Relaxed surfaces of Cl6Cs2MgSn (Fm-3m)

Miller indices refer to the conventional cell with roughly a = 10.6 Å. A slab's termination, or an adsorbate's site, needn't be the most stable one. Unless it was free, the lattice is the bulk crystal's, which may come from another functional.

A (100) slab (18 Cl, 6 Cs, 3 Mg and 3 Sn atoms), relaxed in r2SCAN with the first 10 atoms held:
30
Lattice="7.5224 0 0 0 7.5224 0 0 0 29.8242" pbc="T T F"
Cl 3.761 3.761 13.509
Cs 3.761 0 13.656
Cs 0 3.761 13.656
Cl 0 0 13.802
Mg 0 0 16.315
Cl 1.777 1.777 16.315
Cl 5.745 1.777 16.315
Sn 3.761 3.761 16.315
Cl 1.777 5.745 16.315
Cl 5.745 5.745 16.315
Cl 0 0 8.201
Cl 3.761 3.761 8.448
Cs 3.761 0 8.619
Cs 0 3.761 8.619
Sn 0 0 10.924
Mg 3.761 3.761 10.915
Cl 1.984 1.984 10.998
Cl 5.538 1.984 10.998
Cl 1.984 5.538 10.998
Cl 5.538 5.538 10.998
Cl 3.761 3.761 18.999
Cl 0 0 19.097
Cs 3.761 0 19.096
Cs 0 3.761 19.096
Mg 3.761 3.761 21.398
Cl 2.004 2.004 21.571
Cl 5.518 2.004 21.571
Cl 2.004 5.518 21.571
Cl 5.518 5.518 21.571
Sn 0 0 21.728

A (311) slab (48 Cl, 16 Cs, 8 Mg and 8 Sn atoms), relaxed in r2SCAN with the first 22 atoms held:
80
Lattice="13.0292 0 0 4.3431 14.4043 0 0 0 29.2103" pbc="T T F"
Mg 0 0 13.001
Mg 2.172 7.202 13.001
Cl 2.052 1.237 13.759
Cs 8.686 1.309 13.803
Cl 3.198 5.037 13.759
Cl 4.224 8.44 13.759
Cs 10.858 8.512 13.803
Cl 5.369 12.239 13.759
Cl 9.712 4.929 13.936
Cl 11.884 12.131 13.936
Sn 4.343 2.619 14.605
Sn 6.515 9.821 14.605
Cl 12.003 0.309 15.275
Cl 14.175 7.512 15.275
Cs 13.029 3.928 15.407
Cs 15.201 11.131 15.407
Cl 5.489 0.201 15.451
Cl 6.634 4.001 15.451
Cl 7.66 7.403 15.451
Cl 8.806 11.203 15.451
Mg 8.686 5.238 16.209
Mg 10.858 12.44 16.209
Sn 4.251 6.505 8.252
Cl 4.691 0.983 8.96
Cl 12.369 4.14 9.023
Cl 5.29 4.437 9.045
Cl 7.612 11.069 8.985
Cl 14.462 11.385 8.994
Cl 6.047 7.948 9.053
Cs 10.969 0.589 9.173
Cs 12.904 7.909 9.162
Cl 9.528 7.137 9.63
Cl 8.541 3.13 9.775
Mg 8.709 9.31 9.95
Mg 6.562 1.844 9.958
Cl 3.007 6.752 10.5
Cl 12.097 14.22 10.511
Cl 10.814 10.284 10.556
Cs 2.294 3.01 10.671
Cs 4.504 10.714 10.681
Cl 5.256 14.191 10.761
Sn 10.937 4.568 11.096
Sn 13.167 11.763 11.25
Cs 8.634 13.132 11.751
Cl 5.706 2.429 12.133
Cs 6.679 5.856 12.138
Cl 7.697 9.245 12.145
Cl 11.858 2.334 12.202
Cl 13.063 5.932 12.195
Cl 14.245 9.283 12.153
Cl 15.279 13.208 12.29
Cl 12.951 13.636 16.92
Cl 10.824 6.508 17.015
Cl 12.029 10.106 17.008
Cl 3.161 3.195 17.066
Cl 9.641 3.157 17.057
Cs 4.179 6.584 17.072
Cl 5.151 10.012 17.077
Cs 6.566 13.713 17.46
Sn 10.72 0.677 17.961
Sn 12.95 7.872 18.114
Cl 9.945 12.653 18.45
Cs 6.354 1.727 18.529
Cs 8.564 9.43 18.539
Cl 13.073 2.156 18.654
Cl 7.851 5.688 18.71
Cl 16.133 12.624 18.7
Mg 2.149 3.13 19.26
Mg 4.296 10.596 19.252
Cl 15.346 9.31 19.435
Cl 14.358 5.303 19.58
Cs 10.983 4.531 20.049
Cs 12.918 11.852 20.037
Cl 9.425 1.055 20.217
Cl 3.245 1.371 20.225
Cl 4.811 4.492 20.157
Cl 5.567 8.003 20.165
Cl 11.518 8.3 20.187
Cl 6.166 11.457 20.251
Sn 6.606 5.935 20.958

A (100) slab (18 Cl, 6 Cs, 3 Mg and 3 Sn atoms), relaxed in r2SCAN:
30
Lattice="7.5224 0 0 0 7.5224 0 0 0 32.3375" pbc="T T F"
Cl 3.761 3.761 8.481
Cs 3.761 0 8.71
Mg 3.761 3.761 10.835
Sn 0 0 10.873
Cl 1.985 1.917 11.082
Cl 5.537 1.917 11.082
Cl 1.985 5.606 11.082
Cl 5.537 5.606 11.082
Cl 3.761 3.761 13.429
Cl 0 0 13.465
Cs 0 3.761 13.473
Cs 3.761 0 13.575
Mg 0 0 16.169
Cl 1.742 1.75 16.169
Cl 5.781 1.75 16.169
Sn 3.761 3.761 16.169
Cl 1.742 5.773 16.169
Cl 5.781 5.773 16.169
Cs 3.761 0 18.762
Cl 0 0 18.873
Cs 0 3.761 18.864
Cl 3.761 3.761 18.908
Cl 1.985 1.917 21.256
Cl 5.537 1.917 21.256
Cl 1.985 5.606 21.256
Cl 5.537 5.606 21.256
Sn 0 0 21.465
Mg 3.761 3.761 21.502
Cs 3.761 0 23.628
Cl 3.761 3.761 23.856

A (331) slab (30 Cl, 10 Cs, 5 Mg and 5 Sn atoms), relaxed in r2SCAN with the first 18 atoms held:
50
Lattice="7.5224 0 0 3.7612 16.3947 0 0 0 28.583" pbc="T T F"
Mg 3.761 6.04 12.36
Cl 3.761 3.594 12.937
Cs 7.522 3.452 12.97
Cl 5.745 11.673 13.071
Cl 9.3 11.673 13.071
Sn 3.761 0.863 13.581
Cl 1.984 6.448 14.09
Cl 5.538 6.448 14.09
Cl 7.522 14.527 14.224
Cs 3.761 14.669 14.191
Mg 7.522 12.08 14.801
Cs 3.761 9.492 15.411
Cl 7.522 9.634 15.377
Cl 1.777 1.318 15.512
Cl 5.745 1.318 15.512
Sn 7.522 6.903 16.021
Cl 5.745 12.488 16.531
Cl 9.3 12.488 16.531
Cl 7.579 4.428 7.75
Cl 0.668 0.781 8.119
Sn 7.443 6.466 9.02
Cs 3.301 2.746 9.088
Cl 9.341 10.04 9.213
Cl 5.704 10.055 9.204
Mg 11.252 16.325 10.102
Cs 7.507 13.078 10.429
Cl 3.533 14.045 10.353
Cl 5.561 5.454 10.566
Sn 3.757 10.818 10.632
Cl 1.813 5.577 10.65
Cl 5.55 0.87 11.101
Cl 1.662 0.605 11.676
Cl 3.785 8.432 11.926
Cs 7.538 8.858 12.013
Cl 7.632 4.25 16.524
Cs 3.888 4.127 16.678
Mg 7.667 1.787 17.424
Cl 3.969 15.572 17.734
Cl 2.188 7.223 17.833
Cs 7.706 15.825 17.854
Cl 5.899 7.026 18.541
Sn 4.192 13.106 18.573
Cs 7.753 10.406 18.842
Cl 2.001 2.195 18.864
Cl 5.889 2.215 18.92
Cl 3.993 10.057 19.317
Mg 3.847 7.735 19.477
Cl 6.286 13.404 19.942
Cs 7.893 4.71 20.329
Cl 3.192 6.628 21.343

A (210) slab (30 Cl, 10 Cs, 5 Mg and 5 Sn atoms), relaxed in r2SCAN with the first 14 atoms held:
50
Lattice="10.6383 0 0 -5.3192 11.894 0 0 0 28.4049" pbc="T T F"
Cl 0 11.763 12.948
Cs -2.66 5.947 13.013
Cs 2.66 5.947 13.013
Cl 0 0.131 13.079
Cl 0 8.391 14.072
Mg 0 2.379 14.202
Cl 2.513 2.379 14.202
Sn 5.319 2.379 14.202
Cl 8.125 2.379 14.202
Cl 5.319 8.26 14.333
Cl 0 4.627 15.326
Cs -2.66 10.705 15.392
Cs 2.66 10.705 15.392
Cl 5.319 4.889 15.457
Cl 0.072 2.095 8.462
Cl 7.263 4.523 8.512
Cs -2.539 8.242 8.645
Cl 3.007 4.218 9.102
Sn 0.23 4.413 9.253
Cl 5.537 10.549 9.338
Cl -0.168 10.584 9.618
Mg 5.281 4.717 9.673
Cs 7.95 0.757 10.388
Cl 5.325 6.858 10.586
Cs 2.669 0.888 10.705
Cl -0.095 7.114 10.798
Cl 5.519 3.266 11.517
Cl 0.059 3.566 11.71
Sn 5.267 9.511 11.721
Mg -0.011 9.403 11.753
Cl 2.487 9.488 11.868
Cl -2.573 9.429 11.955
Cl -2.747 7.223 16.45
Cl 2.832 7.163 16.537
Cl -0.059 1.192 16.695
Sn 0.053 7.141 16.684
Mg 5.331 7.249 16.651
Cl 5.12 1.492 16.888
Cl 5.414 9.538 17.606
Cs 7.97 3.87 17.7
Cl -0.006 9.794 17.819
Cs 2.688 4.001 18.016
Mg 5.357 0.041 18.732
Cl 5.487 6.068 18.787
Cl -0.218 6.102 19.067
Sn 10.408 0.344 19.152
Cl 7.631 0.54 19.303
Cs -2.78 8.41 19.76
Cl 3.375 0.235 19.893
Cl -0.072 2.663 19.943
